Relaxed structures from a DFT study of Fe on Ga's site at the threading screw (c-type) dislocation in GaN (P63mc)

They can include metastable forms and reference structures, such as a clean host or a free molecule. Learned potentials proposed many of the starting structures, and made any amorphous part.

The defect in the dipole's cell (FeGa335N336, charge -1, net moment 4 μB), relaxed in r2SCAN:
672
Lattice="17.5781 -19.2567 2.5678 20.6375 19.2567 -2.5087 0 0 10.3674" pbc="T T T"
N 15.377 13.294 -1.384
N 16.967 10.532 -1.336
N 23.312 10.561 -1.303
N 24.891 13.33 -1.29
N 20.137 10.552 -1.241
N 18.54 13.314 -1.183
N 21.716 13.325 -1.157
N 23.284 16.095 -0.987
Ga 13.752 8.695 -0.916
Ga 26.523 8.728 -0.89
N 20.105 16.086 -0.94
Ga 15.345 11.449 -0.796
Ga 15.349 5.946 -0.659
Ga 24.935 5.977 -0.682
Ga 16.944 8.7 -0.682
Ga 23.333 8.724 -0.668
Ga 24.923 11.477 -0.732
Ga 20.138 8.715 -0.598
Ga 18.534 11.46 -0.615
Ga 21.729 11.47 -0.595
Ga 16.926 14.21 -0.566
Ga 18.549 5.96 -0.51
Ga 21.743 5.972 -0.515
Ga 20.12 14.214 -0.455
Ga 23.315 14.223 -0.507
Ga 23.348 3.232 -0.352
Ga 16.963 3.21 -0.329
Ga 20.159 3.22 -0.282
N 4.243 3.238 -0.248
Ga 18.504 16.959 -0.231
Ga 21.694 16.965 -0.22
Ga 12.2 0.462 0.02
Ga 15.392 0.466 -0.009
Ga 18.584 0.469 0
Ga 21.773 0.478 0.004
N 32.815 3.238 0.014
N 7.491 3.227 0.058
N 9.261 0.385 0.234
Ga 2.626 2.287 0.235
Ga 23.399 -2.265 0.375
Ga 5.824 2.285 0.354
Ga 34.45 2.274 0.396
N 28.252 -3.2 0.488
Ga 13.828 -2.282 0.481
N 9.051 5.946 0.501
N 31.232 5.979 0.476
Ga 26.59 -2.247 0.613
N 29.583 3.238 0.643
Ga 31.256 2.288 0.684
N 10.62 8.699 0.696
N 29.655 8.738 0.734
Ga 24.987 -5.018 0.779
N 8.945 -3.143 0.776
N 10.738 3.212 0.805
N 7.427 -5.922 0.919
Ga 12.243 -5.02 0.907
Ga 10.633 -2.242 0.937
Ga 9.049 2.383 0.869
Ga 7.393 5.029 0.872
Ga 32.873 5.033 0.854
N 28.064 5.975 0.926
N 12.224 5.941 0.971
N 13.794 8.693 1.04
Ga 10.649 -7.767 1.141
Ga 26.567 -7.79 1.08
Ga 8.986 7.775 1.149
N 26.484 8.736 1.066
Ga 28.151 -5.012 1.19
N 31.386 -3.186 1.154
N 15.391 11.439 1.158
N 24.896 11.499 1.223
N 5.807 -3.162 1.317
N 26.509 3.17 1.327
Ga 29.711 5.036 1.315
N 15.376 5.918 1.298
N 24.91 5.953 1.273
N 16.967 8.686 1.272
N 23.316 8.721 1.286
N 18.552 11.466 1.339
Ga 29.739 -7.796 1.447
Ga 9.06 -4.982 1.362
N 13.805 3.135 1.436
Ga 10.584 5.021 1.389
N 18.558 5.931 1.445
N 21.737 5.946 1.439
N 20.141 8.707 1.356
N 21.723 11.481 1.358
N 16.971 14.228 1.389
N 23.303 14.254 1.448
Ga 7.476 -7.768 1.497
N 34.51 -3.168 1.528
Ga 29.752 -2.171 1.493
Ga 12.165 7.783 1.536
Ga 28.114 7.808 1.543
N 20.132 14.238 1.499
N 16.98 3.163 1.628
N 23.345 3.179 1.604
Ga 13.756 10.533 1.649
Ga 31.321 -5.043 1.693
N 7.159 -0.37 1.665
N 28.3 0.355 1.671
N 20.163 3.176 1.674
Ga 26.52 10.568 1.715
N 18.537 16.995 1.723
N 21.704 17.002 1.735
Ga 5.872 -5.03 1.785
N 4.157 -0.39 1.809
Ga 28.142 2.288 1.821
Ga 26.537 5.05 1.807
Ga 15.349 7.78 1.84
Ga 24.933 7.808 1.844
Ga 15.365 13.255 1.847
Ga 7.392 -2.252 1.889
N 1.013 -0.408 1.859
N 32.868 -0.377 1.896
N 36.054 -0.408 1.931
N 15.419 0.393 1.947
N 25.001 0.405 1.929
Ga 13.755 5.025 1.867
Ga 16.95 10.525 1.895
Ga 23.332 10.559 1.926
Ga 24.924 13.32 1.937
N 12.253 0.287 1.976
N 18.599 0.416 1.956
N 21.79 0.421 1.961
Ga 18.547 7.789 1.996
Ga 21.741 7.803 1.999
Ga 20.138 10.547 1.989
Ga 18.535 13.289 2.046
N 29.553 -0.278 2.111
Ga 12.233 2.218 2.053
Ga 16.955 5.039 2.095
Ga 23.346 5.055 2.077
Ga 21.727 13.303 2.072
Ga 4.241 -2.279 2.19
Ga 32.891 -2.297 2.166
N 2.614 2.351 2.191
Ga 20.152 5.048 2.158
Ga 23.314 16.058 2.24
N 15.393 -16.026 2.313
N 18.605 -16.024 2.255
N 17.021 -2.337 2.276
N 20.215 -2.327 2.256
N 23.42 -2.327 2.333
Ga 8.804 0.344 2.31
Ga 15.387 2.287 2.315
Ga 24.955 2.306 2.265
N 5.801 2.379 2.304
Ga 20.117 16.044 2.287
N 13.839 -2.361 2.433
Ga 18.573 2.298 2.392
Ga 21.764 2.305 2.387
N 34.44 2.344 2.356
N 17.001 -13.287 2.505
N 20.21 -13.286 2.512
N 18.616 -5.071 2.482
N 21.815 -5.065 2.53
N 18.608 -10.548 2.606
N 17.012 -7.811 2.629
N 20.214 -7.807 2.615
N 15.421 -5.079 2.583
N 26.656 -2.344 2.589
Ga 2.593 0.461 2.593
Ga 5.712 0.473 2.586
N 13.793 -13.281 2.656
N 23.423 -13.293 2.692
N 15.405 -10.548 2.685
N 21.815 -10.548 2.684
N 25.013 -5.054 2.734
Ga 17.013 -0.453 2.697
Ga 20.195 -0.446 2.695
Ga 23.39 -0.435 2.714
Ga 26.6 -0.429 2.729
Ga 34.469 0.442 2.705
Ga 31.349 0.547 2.703
Ga 37.644 0.453 2.674
N 31.232 2.433 2.661
Ga 17.008 -16.973 2.808
N 13.813 -7.812 2.795
N 23.414 -7.804 2.753
Ga 13.849 -0.459 2.752
N 8.961 2.27 2.825
N 7.421 5.058 2.826
N 32.849 5.086 2.81
N 25.015 -10.555 2.916
N 12.201 -10.531 2.91
N 12.232 -5.088 2.86
N 10.679 -2.421 2.897
N 26.602 -7.805 3.036
Ga 18.621 -3.2 2.974
Ga 21.81 -3.19 3.008
Ga 4.198 3.211 2.978
Ga 15.415 -14.224 3.129
Ga 18.604 -14.222 3.062
Ga 21.791 -14.222 3.148
N 10.608 -7.767 3.098
N 28.204 -5.073 3.148
Ga 15.447 -3.208 3.065
Ga 10.718 -0.534 3.106
N 9.031 7.764 3.107
Ga 17.015 -11.47 3.238
Ga 20.201 -11.467 3.24
Ga 17.03 -5.959 3.202
Ga 20.211 -5.951 3.179
Ga 25.01 -3.169 3.179
Ga 32.874 3.207 3.239
Ga 15.431 -8.717 3.342
Ga 18.614 -8.712 3.256
Ga 21.798 -8.708 3.322
Ga 23.394 -5.944 3.307
N 9.007 -4.989 3.323
Ga 7.375 3.177 3.271
N 29.633 5.039 3.276
Ga 13.828 -11.464 3.389
Ga 23.384 -11.471 3.402
N 29.786 -7.805 3.404
Ga 13.854 -5.971 3.383
Ga 12.303 -3.238 3.364
N 10.628 4.971 3.351
Ga 24.975 -8.715 3.537
N 7.431 -7.751 3.455
N 29.939 -2.485 3.465
N 12.206 7.75 3.494
N 28.067 7.8 3.5
Ga 12.239 -8.7 3.57
Ga 26.559 -5.956 3.605
N 31.414 -5.091 3.643
N 13.79 10.527 3.605
Ga 10.65 -11.459 3.681
Ga 10.654 -5.93 3.726
N 5.84 -4.979 3.743
Ga 28.206 -3.237 3.694
Ga 8.979 5.923 3.725
Ga 31.289 5.95 3.702
N 26.485 10.567 3.671
N 7.424 -2.171 3.848
N 27.965 2.239 3.781
N 13.799 4.985 3.824
N 26.467 5.037 3.763
N 15.379 7.763 3.795
N 24.897 7.802 3.799
N 16.964 10.536 3.848
N 15.372 13.304 3.799
Ga 9.062 -8.691 3.901
Ga 28.15 -8.718 3.869
Ga 29.636 3.208 3.876
N 18.555 7.779 3.95
Ga 10.573 8.696 3.923
N 20.135 10.554 3.943
N 23.31 10.563 3.881
N 24.89 13.331 3.894
Ga 29.747 -5.974 4.038
Ga 9.077 -3.163 3.98
N 12.245 2.177 3.998
Ga 10.568 3.137 3.998
N 16.971 5.011 4.05
N 23.31 5.037 4.03
N 21.726 7.795 3.952
Ga 29.701 8.723 3.962
N 18.536 13.318 4.002
N 21.714 13.326 4.027
Ga 7.474 -5.928 4.146
N 32.978 -2.266 4.116
N 4.247 -2.233 4.146
N 20.144 5.026 4.112
Ga 29.722 -0.72 4.151
N 24.878 2.276 4.218
Ga 12.156 5.93 4.197
Ga 28.108 5.973 4.155
N 20.102 16.088 4.244
N 23.282 16.095 4.197
N 15.388 2.246 4.269
N 18.564 2.264 4.346
N 21.733 2.273 4.341
Ga 13.751 8.697 4.268
Ga 26.521 8.729 4.294
Ga 31.379 -3.304 4.408
Ga 15.342 11.455 4.387
Ga 5.89 -3.175 4.541
N 2.636 0.5 4.546
N 5.843 0.533 4.519
Ga 15.347 5.948 4.524
Ga 24.928 5.983 4.502
Ga 16.942 8.703 4.501
Ga 23.331 8.726 4.515
Ga 24.922 11.478 4.452
N 20.163 -0.483 4.65
N 37.662 0.491 4.629
Ga 26.514 3.244 4.554
Ga 20.136 8.718 4.586
Ga 18.531 11.463 4.569
Ga 21.728 11.471 4.589
Ga 16.921 14.216 4.62
N 13.779 -0.508 4.708
N 16.982 -0.49 4.652
N 23.317 -0.482 4.668
N 26.396 -0.489 4.688
N 31.297 0.414 4.661
N 34.482 0.483 4.659
Ga 13.747 3.198 4.659
Ga 18.545 5.962 4.673
Ga 21.738 5.976 4.668
Ga 20.117 14.216 4.729
Ga 23.314 14.223 4.677
N 17.001 -16.917 4.765
Ga 34.51 -3.226 4.758
Ga 23.332 3.239 4.831
N 18.602 -3.227 4.93
Ga 7.502 -0.404 4.903
Ga 27.999 0.501 4.925
N 4.244 3.238 4.935
Ga 16.959 3.212 4.854
Ga 20.15 3.223 4.901
N 18.602 -14.175 5.017
N 15.395 -3.231 5.022
N 21.805 -3.225 4.964
Ga 4.25 -0.449 5.042
Ga 18.499 16.961 4.954
Ga 21.692 16.966 4.965
N 15.403 -14.179 5.085
N 21.799 -14.168 5.102
N 20.213 -5.965 5.134
N 25.011 -3.225 5.138
Ga 1.046 -0.461 5.088
Ga 32.877 -0.5 5.101
N 10.463 -0.406 5.088
N 17.005 -11.442 5.192
N 20.207 -11.439 5.193
N 18.61 -8.704 5.209
N 17.007 -5.966 5.156
Ga 36.073 -0.474 5.16
Ga 12.198 0.462 5.204
Ga 15.388 0.467 5.174
Ga 18.574 0.47 5.184
Ga 21.745 0.48 5.189
Ga 24.883 0.51 5.162
N 7.491 3.227 5.242
N 32.812 3.215 5.197
N 13.805 -11.438 5.344
N 15.405 -8.702 5.296
N 21.814 -8.707 5.276
N 13.797 -5.96 5.34
N 23.418 -5.968 5.263
N 12.167 -3.203 5.327
N 23.409 -11.452 5.356
N 9.261 0.385 5.418
Ga 2.627 2.287 5.419
Ga 15.412 -16.059 5.538
Ga 18.596 -16.051 5.483
N 12.199 -8.697 5.527
N 25.015 -8.722 5.493
Ga 17.01 -2.283 5.505
Ga 20.198 -2.279 5.484
Ga 5.824 2.285 5.538
N 10.607 -11.457 5.638
N 26.616 -5.965 5.563
Ga 23.383 -2.266 5.557
Ga 34.456 2.262 5.578
Ga 17.009 -13.302 5.734
Ga 20.192 -13.297 5.741
N 10.589 -5.931 5.686
Ga 18.613 -5.034 5.712
N 28.24 -3.182 5.657
Ga 13.827 -2.282 5.665
N 9.051 5.946 5.685
N 31.232 5.969 5.659
Ga 18.607 -10.544 5.837
N 28.198 -8.731 5.827
Ga 20.205 -7.788 5.845
Ga 15.427 -5.036 5.813
Ga 21.799 -5.03 5.758
Ga 26.558 -2.249 5.783
Ga 31.26 2.229 5.836
N 29.588 3.204 5.826
Ga 13.831 -13.297 5.884
Ga 23.375 -13.305 5.918
Ga 15.424 -10.544 5.915
Ga 21.792 -10.545 5.913
N 9.018 -8.694 5.857
Ga 17.019 -7.79 5.86
N 10.62 8.698 5.879
N 29.656 8.734 5.918
Ga 13.833 -7.788 6.025
Ga 23.39 -7.789 5.982
N 29.788 -5.957 5.994
Ga 24.978 -5.022 5.963
N 8.945 -3.143 5.96
N 10.738 3.212 5.988
Ga 32.87 5.018 6.038
Ga 24.978 -10.557 6.143
Ga 12.238 -10.541 6.138
N 7.426 -5.922 6.103
Ga 12.243 -5.02 6.091
Ga 10.632 -2.242 6.121
Ga 9.049 2.383 6.053
Ga 7.392 5.028 6.056
N 28.067 5.966 6.109
N 12.223 5.941 6.154
N 13.793 8.695 6.223
N 26.486 8.733 6.25
Ga 10.649 -7.767 6.324
Ga 26.566 -7.788 6.263
N 31.36 -3.156 6.344
Ga 8.985 7.775 6.333
N 15.39 11.44 6.341
Ga 28.144 -5.003 6.37
N 24.897 11.498 6.407
Ga 9.06 -4.982 6.546
N 5.807 -3.162 6.5
N 26.499 3.174 6.514
Ga 29.715 5.018 6.492
N 15.375 5.919 6.482
N 24.908 5.955 6.457
N 16.966 8.687 6.456
N 20.139 8.708 6.54
N 23.315 8.722 6.47
N 18.549 11.47 6.523
N 21.722 11.482 6.542
Ga 29.737 -7.791 6.632
N 13.805 3.135 6.62
Ga 10.584 5.021 6.573
N 18.557 5.932 6.628
N 21.735 5.947 6.623
N 16.963 14.237 6.575
N 23.302 14.254 6.632
Ga 7.475 -7.768 6.681
N 34.499 -3.161 6.717
Ga 29.699 -2.193 6.726
Ga 12.164 7.783 6.72
Ga 28.116 7.802 6.726
N 20.129 14.241 6.683
N 7.159 -0.37 6.849
N 16.978 3.164 6.812
N 23.339 3.181 6.788
Ga 13.754 10.535 6.832
Ga 31.316 -5.027 6.872
N 28.195 0.359 6.903
N 20.161 3.177 6.858
Ga 26.521 10.566 6.898
N 18.528 17 6.907
N 21.7 17.003 6.919
Ga 5.871 -5.029 6.969
N 1.01 -0.407 7.044
N 4.156 -0.39 6.993
Ga 28.135 2.298 7.014
Ga 26.536 5.052 6.993
Ga 15.348 7.781 7.023
Ga 24.933 7.809 7.029
Ga 15.362 13.255 7.031
Ga 7.391 -2.252 7.074
N 32.84 -0.355 7.078
N 36.046 -0.406 7.119
N 15.417 0.393 7.131
N 18.594 0.417 7.141
N 21.78 0.422 7.147
N 24.974 0.41 7.125
Ga 13.755 5.025 7.051
Ga 16.948 10.526 7.078
Ga 23.331 10.56 7.11
Ga 24.923 13.32 7.121
N 12.252 0.287 7.16
Ga 12.233 2.217 7.237
Ga 18.547 7.789 7.18
Ga 21.74 7.804 7.183
Ga 20.136 10.549 7.173
Ga 18.531 13.294 7.23
Ga 32.877 -2.277 7.348
N 29.459 -0.288 7.289
Ga 16.954 5.04 7.279
Ga 20.151 5.049 7.343
Ga 23.344 5.057 7.261
Ga 21.725 13.305 7.255
N 18.606 -16.024 7.439
Ga 4.24 -2.279 7.374
N 20.209 -2.327 7.44
N 2.615 2.351 7.375
Ga 23.311 16.059 7.423
N 15.394 -16.028 7.495
N 17.019 -2.337 7.46
N 23.407 -2.326 7.516
Ga 8.803 0.343 7.494
Ga 15.386 2.287 7.499
Ga 24.949 2.311 7.453
N 34.444 2.346 7.537
N 5.801 2.379 7.488
Ga 20.11 16.047 7.471
N 13.838 -2.362 7.617
Ga 18.571 2.299 7.576
Ga 21.761 2.306 7.571
N 17 -13.289 7.689
N 20.209 -13.286 7.696
N 18.614 -5.071 7.666
N 21.81 -5.066 7.713
N 13.79 -13.289 7.841
N 18.607 -10.549 7.79
N 17.011 -7.812 7.813
N 20.212 -7.808 7.799
N 15.419 -5.079 7.767
N 26.625 -2.348 7.76
Ga 2.591 0.461 7.777
Ga 5.711 0.473 7.77
N 31.237 2.404 7.832
N 23.423 -13.293 7.875
N 15.403 -10.551 7.869
N 21.814 -10.549 7.867
N 23.412 -7.806 7.937
N 25.004 -5.058 7.919
Ga 13.848 -0.459 7.936
Ga 17.011 -0.453 7.881
Ga 20.191 -0.446 7.881
Ga 23.379 -0.435 7.903
Ga 26.579 -0.433 7.911
Ga 34.45 0.446 7.884
Ga 31.267 0.52 7.889
Ga 37.639 0.453 7.858
Ga 17.01 -16.974 7.992
N 13.812 -7.813 7.979
N 12.231 -5.089 8.044
N 8.961 2.269 8.009
N 7.421 5.058 8.009
N 32.848 5.078 7.992
N 25.014 -10.557 8.099
N 12.2 -10.534 8.094
N 10.678 -2.421 8.081
Ga 18.604 -14.222 8.246
N 26.598 -7.81 8.218
Ga 15.446 -3.209 8.249
Ga 18.618 -3.201 8.158
Ga 21.803 -3.191 8.192
Ga 4.198 3.211 8.162
Ga 15.415 -14.227 8.313
Ga 21.79 -14.223 8.332
N 10.608 -7.768 8.282
N 28.185 -5.076 8.326
Ga 10.717 -0.534 8.29
N 9.031 7.763 8.291
Ga 17.014 -11.471 8.422
Ga 20.2 -11.467 8.424
Ga 18.613 -8.713 8.44
Ga 17.028 -5.96 8.386
Ga 20.209 -5.952 8.363
Ga 24.994 -3.173 8.362
Ga 32.872 3.195 8.417
Ga 15.43 -8.719 8.526
Ga 21.796 -8.71 8.506
Ga 23.389 -5.946 8.491
N 9.007 -4.99 8.507
Ga 12.302 -3.238 8.547
Ga 7.375 3.177 8.454
N 10.629 4.97 8.534
N 29.643 5.042 8.451
Ga 13.826 -11.469 8.573
Ga 23.383 -11.472 8.586
N 7.431 -7.752 8.638
N 29.783 -7.803 8.588
Ga 13.853 -5.972 8.567
Ga 24.972 -8.718 8.721
N 29.873 -2.529 8.656
N 12.206 7.749 8.678
N 28.07 7.798 8.683
Ga 12.238 -8.702 8.754
Ga 26.55 -5.963 8.788
N 31.411 -5.093 8.819
N 13.792 10.523 8.788
Ga 10.65 -11.466 8.864
Ga 10.653 -5.931 8.91
N 5.839 -4.979 8.927
Ga 28.151 -3.241 8.891
N 26.478 5.029 8.948
Ga 8.98 5.922 8.909
Ga 31.293 5.952 8.885
N 26.486 10.566 8.854
N 7.423 -2.172 9.032
N 28.014 2.235 8.967
N 13.8 4.984 9.008
N 15.38 7.761 8.979
N 24.9 7.797 8.983
Ga 9.062 -8.693 9.084
Ga 28.148 -8.719 9.053
Ga 29.666 3.216 9.057
N 18.557 7.777 9.133
N 21.729 7.792 9.136
Ga 10.573 8.694 9.106
Ga 29.703 8.723 9.145
Ga 29.738 -5.969 9.217
Ga 9.076 -3.164 9.164
N 12.246 2.176 9.182
Ga 10.569 3.137 9.182
N 16.973 5.01 9.234
N 23.316 5.032 9.215
Ga 7.474 -5.928 9.33
N 4.246 -2.233 9.33
N 32.951 -2.24 9.301
N 20.148 5.024 9.296
Ga 28.115 5.971 9.338
Fe 30.032 -0.814 9.362
N 24.903 2.273 9.403
Ga 12.157 5.928 9.381
N 15.391 2.246 9.453
N 18.57 2.263 9.531
N 21.745 2.271 9.525
Ga 31.366 -3.316 9.588
Ga 5.889 -3.175 9.725
N 2.633 0.5 9.73
N 5.841 0.533 9.703
Ga 26.542 3.231 9.738
N 16.989 -0.489 9.836
N 20.181 -0.482 9.836
N 34.46 0.493 9.84
N 37.653 0.492 9.813
Ga 13.749 3.197 9.843
N 17.001 -16.916 9.949
Ga 34.494 -3.213 9.939
N 13.782 -0.508 9.893
N 23.366 -0.478 9.857
N 26.531 -0.473 9.872
Ga 28.19 0.479 10.031
N 31.227 0.526 9.97
N 18.607 -3.225 10.114
N 21.816 -3.221 10.149
Ga 7.502 -0.404 10.087
N 18.602 -14.175 10.201
N 15.398 -3.23 10.206
Ga 4.248 -0.449 10.226
N 15.404 -14.179 10.268
N 21.799 -14.168 10.286
N 17.009 -5.965 10.34
N 20.216 -5.963 10.318
N 25.033 -3.215 10.325
Ga 1.041 -0.46 10.271
Ga 32.846 -0.462 10.301
Ga 36.059 -0.468 10.34
N 10.464 -0.405 10.272
Ga 24.96 0.5 10.332
N 17.006 -11.441 10.376
N 20.208 -11.439 10.377
N 18.611 -8.703 10.393
N 23.423 -5.964 10.448
N 23.409 -11.452 10.54
N 13.804 -11.44 10.527
N 15.406 -8.702 10.48
N 21.816 -8.706 10.46
N 13.798 -5.959 10.523
N 12.168 -3.203 10.511
Ga 15.412 -16.059 10.722
Ga 18.597 -16.051 10.667
N 12.2 -8.696 10.71
N 25.015 -8.724 10.677
N 26.619 -5.97 10.747
Ga 17.014 -2.283 10.689
Ga 20.205 -2.278 10.668
N 10.61 -11.455 10.821
Ga 17.01 -13.301 10.918
Ga 20.192 -13.297 10.925
N 10.59 -5.931 10.869
Ga 18.615 -5.033 10.896
Ga 21.803 -5.028 10.943
Ga 18.607 -10.544 11.02
N 9.019 -8.695 11.04
N 28.198 -8.735 11.011
Ga 17.02 -7.789 11.044
Ga 20.206 -7.787 11.029
Ga 15.429 -5.036 10.997
Ga 13.83 -13.3 11.066
Ga 23.375 -13.305 11.101
Ga 15.423 -10.545 11.098
Ga 21.793 -10.544 11.097
Ga 13.834 -7.787 11.209
Ga 23.392 -7.787 11.166
N 29.793 -5.965 11.175
Ga 24.978 -10.558 11.327
Ga 12.239 -10.54 11.321
